Relaxed structures from a DFT study of Hf(OiPr)4 adsorbed on bare Mo(110)

They can include metastable forms and reference structures, such as a clean host or a free molecule. Learned potentials proposed many of the starting structures, and made any amorphous part.

A slab (C12H28HfMo88O4), relaxed in r2SCAN+rVV10 with the first 44 atoms held:
133
Lattice="12.9631 0 0 -6.1003 11.8623 0 0 0 31" pbc="T T F"
Mo 6.482 0 5
Mo 9.15 0.539 5
Mo 11.819 1.078 5
Mo 1.525 1.618 5
Mo 4.194 2.157 5
Mo 6.863 2.696 5
Mo 9.532 3.235 5
Mo -0.762 3.774 5
Mo 1.906 4.314 5
Mo 4.575 4.853 5
Mo 7.244 5.392 5
Mo -3.05 5.931 5
Mo -0.381 6.47 5
Mo 2.288 7.01 5
Mo 4.957 7.549 5
Mo 7.625 8.088 5
Mo -2.669 8.627 5
Mo 0 9.166 5
Mo 2.669 9.706 5
Mo 5.338 10.245 5
Mo -4.957 10.784 5
Mo -2.288 11.323 5
Mo 0 0 7.223
Mo 2.669 0.539 7.223
Mo 5.338 1.078 7.223
Mo 8.007 1.618 7.223
Mo 10.676 2.157 7.223
Mo 0.381 2.696 7.223
Mo 3.05 3.235 7.223
Mo 5.719 3.774 7.223
Mo 8.388 4.314 7.223
Mo -1.906 4.853 7.223
Mo 0.763 5.392 7.223
Mo 3.431 5.931 7.223
Mo 6.1 6.47 7.223
Mo 8.769 7.01 7.223
Mo -1.525 7.549 7.223
Mo 1.144 8.088 7.223
Mo 3.813 8.627 7.223
Mo 6.482 9.166 7.223
Mo -3.813 9.706 7.223
Mo -1.144 10.245 7.223
Mo 1.525 10.784 7.223
Mo 4.194 11.323 7.223
Mo 1.534 1.614 9.448
Mo 9.531 3.241 9.448
Mo 9.891 5.953 9.413
Mo 6.489 0.003 9.461
Mo 9.173 0.558 9.478
Mo 11.834 1.097 9.474
Mo 4.196 2.16 9.459
Mo 6.87 2.695 9.46
Mo -0.757 3.762 9.462
Mo 1.889 4.298 9.469
Mo 4.575 4.855 9.46
Mo 7.244 5.391 9.459
Mo -0.384 6.471 9.455
Mo 2.272 6.992 9.465
Mo 4.954 7.55 9.459
Mo 7.608 8.1 9.463
Mo -2.666 8.627 9.463
Mo 0.001 9.164 9.459
Mo 2.667 9.703 9.458
Mo 5.326 10.252 9.461
Mo -4.96 10.781 9.463
Mo -2.285 11.319 9.465
Mo -1.956 4.886 11.531
Mo 2.703 0.512 11.569
Mo 5.341 1.07 11.592
Mo 7.993 1.628 11.601
Mo 3.098 3.237 11.567
Mo 5.724 3.781 11.595
Mo 8.38 4.337 11.594
Mo 3.446 5.927 11.586
Mo 6.092 6.472 11.6
Mo 8.77 7.006 11.582
Mo -1.551 7.558 11.589
Mo 1.152 8.096 11.604
Mo 3.818 8.622 11.587
Mo 6.483 9.156 11.601
Mo -3.81 9.702 11.604
Mo -1.137 10.236 11.606
Mo 1.508 10.778 11.581
Mo 4.19 11.312 11.604
Mo 6.875 11.828 11.564
Mo 0.443 2.655 11.699
Mo 0.733 5.407 11.726
Mo 10.666 2.196 11.765
H 1.032 7.453 13.747
O 0.555 2.638 13.794
O 10.775 2.227 13.883
O 0.558 5.451 13.913
H 3.488 11.592 13.933
H 2.239 1.512 14.05
H 8.002 1.565 13.955
Hf -0.993 4.007 14.047
H 0.282 0.109 14.547
H 3.033 6.118 14.451
C 0.948 6.671 14.547
H 8.442 3.154 14.645
C 1.431 1.92 14.682
C 8.518 2.076 14.79
C 10.073 0.111 14.851
C 9.962 1.623 14.898
H 5.006 11.636 14.879
H 8.707 5.655 14.967
H -1.063 7.286 14.995
H 2.58 3.673 15.151
C 2.318 6.526 15.174
C 0.68 0.775 15.319
C -0.105 7.169 15.508
H 2.689 7.499 15.5
O -1.943 4.537 15.637
H 7.956 1.797 15.685
C 2.039 2.885 15.675
H 3.428 11.521 15.684
H -3.287 6.871 15.802
H -0.15 1.146 15.928
H 10.366 1.979 15.855
C 9.099 5.954 15.942
H 0.191 8.139 15.91
H 1.348 0.191 15.955
H 2.275 5.856 16.036
H 2.734 2.359 16.333
H 1.262 3.346 16.296
H -0.235 6.463 16.33
C 9.975 4.861 16.531
H 8.258 6.172 16.603
H 9.363 3.957 16.667
H -1.862 6.187 17.815
C -2.413 5.247 17.884
H -1.736 4.472 18.247
H 9.749 5.376 18.614

A slab (C12H28HfMo88O4), relaxed in r2SCAN+rVV10 with the first 44 atoms held:
133
Lattice="12.9631 0 0 -6.1003 11.8623 0 0 0 31" pbc="T T F"
Mo 6.482 0 5
Mo 9.15 0.539 5
Mo 11.819 1.078 5
Mo 1.525 1.618 5
Mo 4.194 2.157 5
Mo 6.863 2.696 5
Mo 9.532 3.235 5
Mo -0.762 3.774 5
Mo 1.906 4.314 5
Mo 4.575 4.853 5
Mo 7.244 5.392 5
Mo -3.05 5.931 5
Mo -0.381 6.47 5
Mo 2.288 7.01 5
Mo 4.957 7.549 5
Mo 7.625 8.088 5
Mo -2.669 8.627 5
Mo 0 9.166 5
Mo 2.669 9.706 5
Mo 5.338 10.245 5
Mo -4.957 10.784 5
Mo -2.288 11.323 5
Mo 0 0 7.223
Mo 2.669 0.539 7.223
Mo 5.338 1.078 7.223
Mo 8.007 1.618 7.223
Mo 10.676 2.157 7.223
Mo 0.381 2.696 7.223
Mo 3.05 3.235 7.223
Mo 5.719 3.774 7.223
Mo 8.388 4.314 7.223
Mo -1.906 4.853 7.223
Mo 0.763 5.392 7.223
Mo 3.431 5.931 7.223
Mo 6.1 6.47 7.223
Mo 8.769 7.01 7.223
Mo -1.525 7.549 7.223
Mo 1.144 8.088 7.223
Mo 3.813 8.627 7.223
Mo 6.482 9.166 7.223
Mo -3.813 9.706 7.223
Mo -1.144 10.245 7.223
Mo 1.525 10.784 7.223
Mo 4.194 11.323 7.223
Mo -0.762 3.771 9.447
Mo 6.485 -0.001 9.462
Mo 9.155 0.546 9.457
Mo 11.822 1.078 9.451
Mo 1.523 1.618 9.453
Mo 4.19 2.153 9.461
Mo 6.864 2.697 9.464
Mo 9.534 3.237 9.46
Mo 1.913 4.328 9.472
Mo 4.574 4.85 9.456
Mo 7.242 5.396 9.458
Mo -3.049 5.931 9.455
Mo -0.364 6.478 9.472
Mo 2.306 7.025 9.475
Mo 4.943 7.536 9.468
Mo 7.619 8.095 9.461
Mo -2.673 8.621 9.459
Mo -0.001 9.163 9.454
Mo 2.66 9.694 9.473
Mo 5.327 10.237 9.461
Mo -4.957 10.785 9.456
Mo -2.286 11.318 9.461
Mo 0.021 0.01 11.59
Mo 2.662 0.532 11.613
Mo 5.344 1.076 11.592
Mo 8.01 1.625 11.601
Mo 10.681 2.169 11.599
Mo 0.367 2.681 11.6
Mo 3.044 3.19 11.575
Mo 5.745 3.759 11.579
Mo 8.397 4.32 11.597
Mo -1.916 4.842 11.6
Mo 0.738 5.369 11.551
Mo 6.123 6.463 11.577
Mo 8.768 7.001 11.606
Mo -1.569 7.546 11.583
Mo 6.512 9.162 11.576
Mo -3.815 9.716 11.595
Mo -1.166 10.264 11.579
Mo 1.502 10.805 11.563
Mo 4.209 11.357 11.577
Mo 3.477 5.912 11.713
Mo 1.109 8.115 11.709
Mo 3.802 8.629 11.709
H 3.29 3.486 13.805
H -1.23 7.878 13.841
H 4.479 10.99 13.752
O 3.229 5.543 13.892
O 0.826 7.861 13.917
O 4.012 8.985 13.891
H 5.55 4.373 14.313
Hf 2.747 7.451 14.299
C 4.203 10.248 14.541
H 2.103 10.737 14.491
C 3.412 4.289 14.568
C -0.432 7.873 14.617
H -0.442 10.02 14.747
H -0.508 5.734 14.781
H 6.28 9.835 14.9
H 1.343 4.114 15.121
C 4.818 4.205 15.113
C 2.931 10.725 15.209
C -0.578 6.61 15.433
C -0.557 9.155 15.407
H 5.003 3.219 15.542
C 5.398 10.151 15.463
C 2.325 4.086 15.6
H 3.059 11.746 15.576
H 4.976 4.967 15.879
H -1.555 6.589 15.92
H -1.54 9.211 15.878
H 5.606 11.122 15.916
H 2.445 3.112 16.076
H 2.667 10.081 16.052
H 0.198 6.556 16.201
O 2.88 7.502 16.224
H 0.211 9.198 16.183
H 5.204 9.424 16.254
H 2.376 4.863 16.367
H 5.246 7.153 17.32
C 3.176 7.712 17.59
H 3.39 8.783 17.722
H 4.208 5.847 17.918
C 4.411 6.919 17.982
H 1.099 7.937 18.15
H 1.728 6.29 18.322
C 1.97 7.349 18.441
H 4.706 7.151 19.007
H 2.176 7.537 19.496

A slab (C12H28HfMo88O4), relaxed in r2SCAN+rVV10 with the first 44 atoms held:
133
Lattice="12.9631 0 0 -6.1003 11.8623 0 0 0 31" pbc="T T F"
Mo 6.482 0 5
Mo 9.15 0.539 5
Mo 11.819 1.078 5
Mo 1.525 1.618 5
Mo 4.194 2.157 5
Mo 6.863 2.696 5
Mo 9.532 3.235 5
Mo -0.762 3.774 5
Mo 1.906 4.314 5
Mo 4.575 4.853 5
Mo 7.244 5.392 5
Mo -3.05 5.931 5
Mo -0.381 6.47 5
Mo 2.288 7.01 5
Mo 4.957 7.549 5
Mo 7.625 8.088 5
Mo -2.669 8.627 5
Mo 0 9.166 5
Mo 2.669 9.706 5
Mo 5.338 10.245 5
Mo -4.957 10.784 5
Mo -2.288 11.323 5
Mo 0 0 7.223
Mo 2.669 0.539 7.223
Mo 5.338 1.078 7.223
Mo 8.007 1.618 7.223
Mo 10.676 2.157 7.223
Mo 0.381 2.696 7.223
Mo 3.05 3.235 7.223
Mo 5.719 3.774 7.223
Mo 8.388 4.314 7.223
Mo -1.906 4.853 7.223
Mo 0.763 5.392 7.223
Mo 3.431 5.931 7.223
Mo 6.1 6.47 7.223
Mo 8.769 7.01 7.223
Mo -1.525 7.549 7.223
Mo 1.144 8.088 7.223
Mo 3.813 8.627 7.223
Mo 6.482 9.166 7.223
Mo -3.813 9.706 7.223
Mo -1.144 10.245 7.223
Mo 1.525 10.784 7.223
Mo 4.194 11.323 7.223
Mo 4.96 7.551 9.45
Mo 5.315 10.262 9.414
Mo -4.962 10.788 9.449
Mo 9.135 0.545 9.458
Mo 11.819 1.081 9.463
Mo 1.526 1.618 9.464
Mo 4.195 2.154 9.453
Mo 6.858 2.705 9.46
Mo 9.53 3.229 9.46
Mo -0.755 3.771 9.461
Mo 1.913 4.319 9.459
Mo 4.597 4.871 9.474
Mo 7.262 5.407 9.483
Mo 9.916 5.922 9.46
Mo -0.383 6.476 9.452
Mo 2.291 7.01 9.455
Mo 7.638 8.077 9.466
Mo -2.684 8.612 9.471
Mo -0.001 9.171 9.46
Mo 2.669 9.701 9.457
Mo -2.304 11.307 9.47
Mo 0.378 11.86 9.455
Mo 6.445 9.203 11.517
Mo 12.954 0.003 11.602
Mo 2.667 0.547 11.592
Mo 5.343 1.083 11.597
Mo 8.005 1.596 11.586
Mo 10.685 2.141 11.591
Mo 0.398 2.684 11.593
Mo 3.051 3.241 11.595
Mo 5.705 3.755 11.584
Mo 8.377 4.261 11.624
Mo -1.863 4.83 11.551
Mo 0.78 5.388 11.587
Mo 3.419 5.936 11.59
Mo -1.486 7.563 11.574
Mo 1.149 8.092 11.585
Mo 3.807 8.649 11.599
Mo -1.128 10.251 11.59
Mo 1.511 10.783 11.605
Mo 4.199 11.315 11.57
Mo 8.83 6.97 11.692
Mo 6.063 6.497 11.775
Mo -3.832 9.728 11.772
H 9.239 4.11 13.661
O 8.859 6.919 13.807
O 6.14 6.63 13.938
H 3.425 6.75 13.93
O -3.939 9.663 13.881
H -1.745 5.41 13.983
Hf 7.344 8.376 14.018
H 2.832 0.43 14.075
H 7.604 4.678 14.236
H -2.019 10.192 14.362
C 8.662 4.597 14.485
H 5.076 4.98 14.511
C 9.271 5.954 14.782
C -3.025 10.264 14.809
H 4.273 10.503 14.765
C -2.181 5.881 14.878
C 5.242 6.006 14.875
C 3.917 6.736 14.916
H -1.73 6.871 14.968
C -3.385 11.721 15.008
H 5.535 11.681 15.138
H 4.061 7.779 15.212
H 8.774 3.903 15.322
H -4.423 11.817 15.332
O 6.469 9.204 15.526
H 3.225 6.254 15.61
C 4.836 10.965 15.581
H 3.373 0.325 15.744
H -1.881 5.273 15.735
H 8.88 6.311 15.747
H -2.804 8.443 15.946
C -3.05 9.492 16.116
H 6.807 5.388 16.246
H 4.136 11.508 16.221
C 5.877 5.957 16.255
C 5.593 9.913 16.372
H 6.081 6.968 16.616
H -4.04 9.556 16.573
H 4.871 9.191 16.784
H -2.32 9.904 16.814
H 5.195 5.473 16.957
H 7.089 11.254 17.161
C 6.372 10.517 17.53
H 6.918 9.743 18.072
H 5.697 11.015 18.228

A slab (C12H28HfMo88O4), relaxed in r2SCAN+rVV10 with the first 44 atoms held:
133
Lattice="12.9631 0 0 -6.1003 11.8623 0 0 0 31" pbc="T T F"
Mo 6.482 0 5
Mo 9.15 0.539 5
Mo 11.819 1.078 5
Mo 1.525 1.618 5
Mo 4.194 2.157 5
Mo 6.863 2.696 5
Mo 9.532 3.235 5
Mo -0.762 3.774 5
Mo 1.906 4.314 5
Mo 4.575 4.853 5
Mo 7.244 5.392 5
Mo -3.05 5.931 5
Mo -0.381 6.47 5
Mo 2.288 7.01 5
Mo 4.957 7.549 5
Mo 7.625 8.088 5
Mo -2.669 8.627 5
Mo 0 9.166 5
Mo 2.669 9.706 5
Mo 5.338 10.245 5
Mo -4.957 10.784 5
Mo -2.288 11.323 5
Mo 0 0 7.223
Mo 2.669 0.539 7.223
Mo 5.338 1.078 7.223
Mo 8.007 1.618 7.223
Mo 10.676 2.157 7.223
Mo 0.381 2.696 7.223
Mo 3.05 3.235 7.223
Mo 5.719 3.774 7.223
Mo 8.388 4.314 7.223
Mo -1.906 4.853 7.223
Mo 0.763 5.392 7.223
Mo 3.431 5.931 7.223
Mo 6.1 6.47 7.223
Mo 8.769 7.01 7.223
Mo -1.525 7.549 7.223
Mo 1.144 8.088 7.223
Mo 3.813 8.627 7.223
Mo 6.482 9.166 7.223
Mo -3.813 9.706 7.223
Mo -1.144 10.245 7.223
Mo 1.525 10.784 7.223
Mo 4.194 11.323 7.223
Mo 7.624 8.085 9.447
Mo 9.149 0.543 9.455
Mo 11.817 1.073 9.459
Mo 1.526 1.616 9.454
Mo 4.181 2.144 9.469
Mo 6.851 2.687 9.459
Mo 9.531 3.235 9.456
Mo -0.759 3.772 9.46
Mo 1.91 4.315 9.462
Mo 4.582 4.854 9.463
Mo 7.247 5.391 9.451
Mo 9.911 5.931 9.453
Mo -0.386 6.468 9.461
Mo 2.287 7.01 9.463
Mo 4.957 7.549 9.461
Mo -2.663 8.643 9.472
Mo -0.002 9.164 9.453
Mo 2.663 9.708 9.459
Mo 5.337 10.245 9.456
Mo -4.94 10.795 9.473
Mo -2.271 11.341 9.476
Mo 0.368 11.855 9.474
Mo -3.84 9.682 11.549
Mo 12.918 0 11.577
Mo 8.033 1.627 11.581
Mo 10.674 2.17 11.589
Mo 0.362 2.721 11.575
Mo 3.035 3.254 11.578
Mo 5.715 3.808 11.572
Mo 8.398 4.33 11.588
Mo -1.914 4.847 11.61
Mo 0.774 5.391 11.597
Mo 3.435 5.936 11.61
Mo 6.105 6.483 11.602
Mo 8.754 6.997 11.599
Mo -1.527 7.502 11.579
Mo 1.17 8.066 11.58
Mo 3.82 8.627 11.601
Mo 6.468 9.157 11.6
Mo 1.547 10.761 11.565
Mo 4.192 11.315 11.6
Mo 2.65 0.578 11.721
Mo 5.339 1.077 11.71
Mo -1.107 10.207 11.704
H 7.69 1.747 13.741
H 0.248 0.469 13.814
H -1.18 7.861 13.833
O 2.295 0.282 13.87
O 5.682 1.284 13.915
O -1.339 9.91 13.919
Hf -1.871 11.795 14.309
C 6.929 1.597 14.546
C 1.052 0.406 14.582
H 6.498 3.702 14.578
C -1.274 8.649 14.612
H 1.233 2.548 14.674
H -3.409 8.43 14.69
H 0.861 8.775 14.824
H 7.674 10.144 14.792
H 1.378 11.393 14.793
C 1.04 1.709 15.35
C 6.802 2.914 15.274
C 7.412 0.442 15.397
C -2.557 8.411 15.374
C -5.297 11.037 15.422
C -0.018 8.605 15.452
H 7.761 3.2 15.712
H 8.411 0.653 15.785
H 0.067 1.863 15.82
H -2.531 7.431 15.854
H 0.083 7.628 15.927
H 6.687 11.105 15.9
H 1.81 1.697 16.125
H 6.054 2.84 16.066
H -2.694 9.177 16.142
O 4.104 0.017 16.233
H 6.737 0.271 16.239
H -0.055 9.373 16.229
H -4.534 10.938 16.198
H 3.869 2.358 17.416
C 3.868 0.204 17.614
H 2.783 0.127 17.777
H 5.412 1.671 17.949
C 4.327 1.588 18.039
H -1.883 9.986 18.106
H -0.458 11.025 18.26
C -1.539 10.974 18.411
H 4.055 1.778 19.079
H -1.742 11.094 19.477

The free adsorbate (C12H28HfO4), relaxed in r2SCAN+rVV10:
45
C12H28HfO4
Hf -0.404 -0.135 0.015
C -0.009 1.317 3.683
C -1.302 1.144 2.902
C -1.913 2.479 2.509
O -1.058 0.377 1.75
H -0.181 1.871 4.608
H 0.717 1.869 3.08
H 0.419 0.346 3.933
H -2.021 0.592 3.523
H -1.211 3.04 1.887
H -2.149 3.077 3.392
H -2.83 2.325 1.938
C 0.092 3.757 -1.126
C 0.246 2.454 -1.892
C 1.697 2.156 -2.232
O -0.292 1.398 -1.135
H -0.955 3.929 -0.873
H 0.451 4.602 -1.718
H 0.669 3.714 -0.199
H -0.333 2.521 -2.825
H 1.777 1.211 -2.771
H 2.285 2.077 -1.315
H 2.124 2.947 -2.852
C -2.653 -1.408 -2.89
C -2.261 -2.245 -1.682
C -1.372 -3.417 -2.064
O -1.602 -1.44 -0.739
H -3.275 -0.566 -2.584
H -3.208 -2.005 -3.616
H -1.757 -1.014 -3.375
H -3.174 -2.633 -1.208
H -1.087 -3.984 -1.178
H -1.883 -4.086 -2.758
H -0.461 -3.05 -2.545
C 2.255 -3.093 0.134
C 2.466 -1.65 0.56
C 2.687 -1.521 2.058
O 1.356 -0.878 0.178
H 2.081 -3.152 -0.941
H 1.384 -3.508 0.646
H 3.126 -3.704 0.381
H 3.344 -1.248 0.034
H 2.815 -0.473 2.335
H 3.574 -2.075 2.371
H 1.822 -1.916 2.596

A slab (C12H28HfMo88O4), relaxed in rev-vdW-DF2 with the first 44 atoms held:
133
Lattice="12.98 0 0 -6.1082 11.8777 0 0 0 31.0403" pbc="T T F"
Mo 6.49 0 5.006
Mo 9.162 0.54 5.006
Mo 11.834 1.079 5.006
Mo 1.527 1.62 5.006
Mo 4.199 2.16 5.006
Mo 6.872 2.7 5.006
Mo 9.544 3.239 5.006
Mo -0.763 3.779 5.006
Mo 1.909 4.32 5.006
Mo 4.581 4.859 5.006
Mo 7.253 5.399 5.006
Mo -3.054 5.939 5.006
Mo -0.382 6.478 5.006
Mo 2.291 7.019 5.006
Mo 4.963 7.559 5.006
Mo 7.635 8.098 5.006
Mo -2.673 8.638 5.006
Mo 0 9.178 5.006
Mo 2.673 9.719 5.006
Mo 5.345 10.258 5.006
Mo -4.963 10.798 5.006
Mo -2.291 11.338 5.006
Mo 0 0 7.232
Mo 2.672 0.54 7.232
Mo 5.345 1.079 7.232
Mo 8.017 1.62 7.232
Mo 10.69 2.16 7.232
Mo 0.381 2.7 7.232
Mo 3.054 3.239 7.232
Mo 5.726 3.779 7.232
Mo 8.399 4.32 7.232
Mo -1.909 4.859 7.232
Mo 0.764 5.399 7.232
Mo 3.435 5.939 7.232
Mo 6.108 6.478 7.232
Mo 8.78 7.019 7.232
Mo -1.527 7.559 7.232
Mo 1.145 8.098 7.232
Mo 3.818 8.638 7.232
Mo 6.49 9.178 7.232
Mo -3.818 9.719 7.232
Mo -1.146 10.258 7.232
Mo 1.527 10.798 7.232
Mo 4.199 11.338 7.232
Mo 9.906 5.96 9.424
Mo 6.498 0.003 9.47
Mo 9.186 0.559 9.488
Mo 11.85 1.102 9.486
Mo 1.536 1.617 9.46
Mo 4.203 2.162 9.469
Mo 6.879 2.697 9.47
Mo 9.545 3.244 9.46
Mo -0.758 3.766 9.475
Mo 1.889 4.302 9.481
Mo 4.581 4.861 9.47
Mo 7.253 5.396 9.47
Mo -0.383 6.477 9.467
Mo 2.273 7 9.476
Mo 4.961 7.56 9.469
Mo 7.619 8.11 9.473
Mo -2.667 8.638 9.473
Mo 0 9.176 9.469
Mo 2.671 9.714 9.466
Mo 5.334 10.265 9.471
Mo -4.966 10.795 9.472
Mo -2.288 11.334 9.475
Mo -1.954 4.888 11.549
Mo 2.705 0.512 11.584
Mo 5.35 1.073 11.604
Mo 8.007 1.629 11.611
Mo 3.106 3.243 11.577
Mo 5.733 3.785 11.61
Mo 8.389 4.339 11.605
Mo 3.45 5.933 11.598
Mo 6.101 6.48 11.61
Mo 8.784 7.016 11.594
Mo -1.55 7.571 11.601
Mo 1.152 8.111 11.611
Mo 3.825 8.633 11.599
Mo 6.493 9.167 11.616
Mo -3.816 9.714 11.618
Mo -1.14 10.25 11.62
Mo 1.51 10.792 11.592
Mo 4.199 11.324 11.61
Mo 6.884 11.84 11.574
Mo 0.446 2.656 11.717
Mo 0.728 5.411 11.743
Mo 10.685 2.2 11.785
O 0.575 2.627 13.818
H 1.01 7.492 13.786
O 10.782 2.228 13.906
O 0.563 5.474 13.934
H 2.276 1.494 14.009
H 8.032 1.464 13.97
H 3.581 11.546 13.966
Hf -0.986 4.009 14.066
H 3.068 6.163 14.398
C 0.969 6.691 14.583
H 0.358 0.1 14.664
C 1.503 1.93 14.682
H 8.401 3.072 14.69
C 8.525 1.989 14.822
C 10.161 0.08 14.888
C 9.989 1.591 14.929
H 8.666 5.63 14.879
H 5.106 11.659 14.917
H 2.699 3.696 15.023
H -1.037 7.292 15.131
C 2.368 6.551 15.158
C 0.79 0.8 15.398
H 2.742 7.532 15.487
C 2.185 2.92 15.607
O -1.977 4.581 15.627
C -0.051 7.163 15.6
H 7.967 1.67 15.718
H -3.384 6.902 15.702
H 3.525 11.486 15.733
H 10.387 1.968 15.891
C 9.037 5.967 15.859
H 1.502 0.238 16.021
H -0.015 1.187 16.044
H 2.367 5.864 16.018
H 0.267 8.131 16.017
H 2.929 2.4 16.23
H 1.453 3.405 16.275
H -0.144 6.436 16.42
C 9.929 4.908 16.497
H 8.17 6.183 16.503
H 9.33 3.988 16.647
H -1.969 6.296 17.776
C -2.511 5.342 17.856
H -1.825 4.582 18.259
H 9.643 5.477 18.569

A slab (C12H28HfMo88O4), relaxed in vdW-DF2 with the first 44 atoms held:
133
Lattice="13.3105 0 0 -6.2638 12.1802 0 0 0 31.8308" pbc="T T F"
Mo 6.656 0 5.134
Mo 9.395 0.553 5.134
Mo 12.136 1.107 5.134
Mo 1.566 1.661 5.134
Mo 4.306 2.215 5.134
Mo 7.047 2.768 5.134
Mo 9.787 3.322 5.134
Mo -0.782 3.875 5.134
Mo 1.957 4.43 5.134
Mo 4.698 4.983 5.134
Mo 7.438 5.536 5.134
Mo -3.132 6.09 5.134
Mo -0.391 6.643 5.134
Mo 2.349 7.198 5.134
Mo 5.09 7.751 5.134
Mo 7.829 8.305 5.134
Mo -2.741 8.858 5.134
Mo 0 9.412 5.134
Mo 2.74 9.966 5.134
Mo 5.481 10.52 5.134
Mo -5.09 11.073 5.134
Mo -2.349 11.626 5.134
Mo 0 0 7.417
Mo 2.74 0.553 7.417
Mo 5.481 1.107 7.417
Mo 8.222 1.661 7.417
Mo 10.962 2.215 7.417
Mo 0.391 2.768 7.417
Mo 3.132 3.322 7.417
Mo 5.872 3.875 7.417
Mo 8.613 4.43 7.417
Mo -1.957 4.983 7.417
Mo 0.783 5.536 7.417
Mo 3.523 6.09 7.417
Mo 6.264 6.643 7.417
Mo 9.004 7.198 7.417
Mo -1.566 7.751 7.417
Mo 1.175 8.305 7.417
Mo 3.915 8.858 7.417
Mo 6.656 9.412 7.417
Mo -3.915 9.966 7.417
Mo -1.175 10.52 7.417
Mo 1.566 11.073 7.417
Mo 4.306 11.626 7.417
Mo 6.662 0.001 9.711
Mo 9.424 0.577 9.731
Mo 12.153 1.134 9.737
Mo 1.574 1.658 9.706
Mo 4.308 2.219 9.711
Mo 7.054 2.767 9.712
Mo 9.793 3.331 9.707
Mo -0.778 3.859 9.738
Mo 1.933 4.41 9.729
Mo 4.696 4.987 9.712
Mo 7.437 5.534 9.711
Mo 10.155 6.11 9.667
Mo -0.397 6.636 9.717
Mo 2.33 7.177 9.721
Mo 5.087 7.754 9.713
Mo 7.812 8.315 9.718
Mo -2.736 8.857 9.717
Mo 0.001 9.409 9.712
Mo 2.74 9.963 9.704
Mo 5.469 10.526 9.714
Mo -5.094 11.069 9.715
Mo -2.347 11.623 9.719
Mo 2.78 0.518 11.872
Mo 5.486 1.102 11.902
Mo 8.21 1.672 11.888
Mo 3.181 3.327 11.873
Mo 5.879 3.88 11.902
Mo 8.601 4.455 11.9
Mo -2 4.999 11.871
Mo 3.539 6.084 11.886
Mo 6.252 6.645 11.911
Mo 9.008 7.19 11.886
Mo -1.594 7.762 11.894
Mo 1.183 8.324 11.888
Mo 3.92 8.856 11.898
Mo 6.657 9.399 11.911
Mo -3.915 9.961 11.912
Mo -1.166 10.512 11.911
Mo 1.549 11.073 11.889
Mo 4.307 11.61 11.889
Mo 7.056 12.141 11.869
Mo 0.467 2.712 12.028
Mo 10.925 2.253 12.126
Mo 0.738 5.57 12.062
O 0.584 2.692 14.219
O 11.033 2.342 14.326
O 0.532 5.631 14.324
H 1.375 7.522 14.288
H 2.184 1.412 14.45
Hf -0.976 4.102 14.486
H 3.549 12.002 14.544
H 8.239 1.83 14.554
H -1.015 7.743 15.037
C 1.468 1.917 15.111
C 0.965 6.838 15.051
H 0.156 0.193 15.155
H 8.745 3.356 15.299
C 10.309 0.234 15.431
C 10.239 1.766 15.429
C 8.791 2.27 15.395
H 2.8 3.595 15.451
H 2.932 6.012 15.472
H 5.074 12.058 15.454
H 9.098 5.961 15.685
C -0.202 7.545 15.743
C 0.66 0.857 15.86
C 2.239 2.862 16.033
C 2.108 6.489 16.01
O -1.887 4.701 16.123
H 0.14 8.507 16.137
H 8.269 1.975 16.311
H 10.716 2.135 16.345
H 3.522 12.021 16.308
H 1.327 0.252 16.479
H -0.09 1.32 16.509
H -3.144 7.104 16.51
H 2.488 7.401 16.479
H 2.947 2.288 16.639
C 9.567 6.201 16.642
H -0.591 6.944 16.563
H 1.561 3.393 16.708
H 1.76 5.814 16.796
C 10.441 5.031 17.124
H 9.8 4.149 17.255
H 8.779 6.41 17.371
H -1.548 6.208 18.4
C -2.172 5.314 18.464
H -1.539 4.47 18.747
H 10.397 5.469 19.251
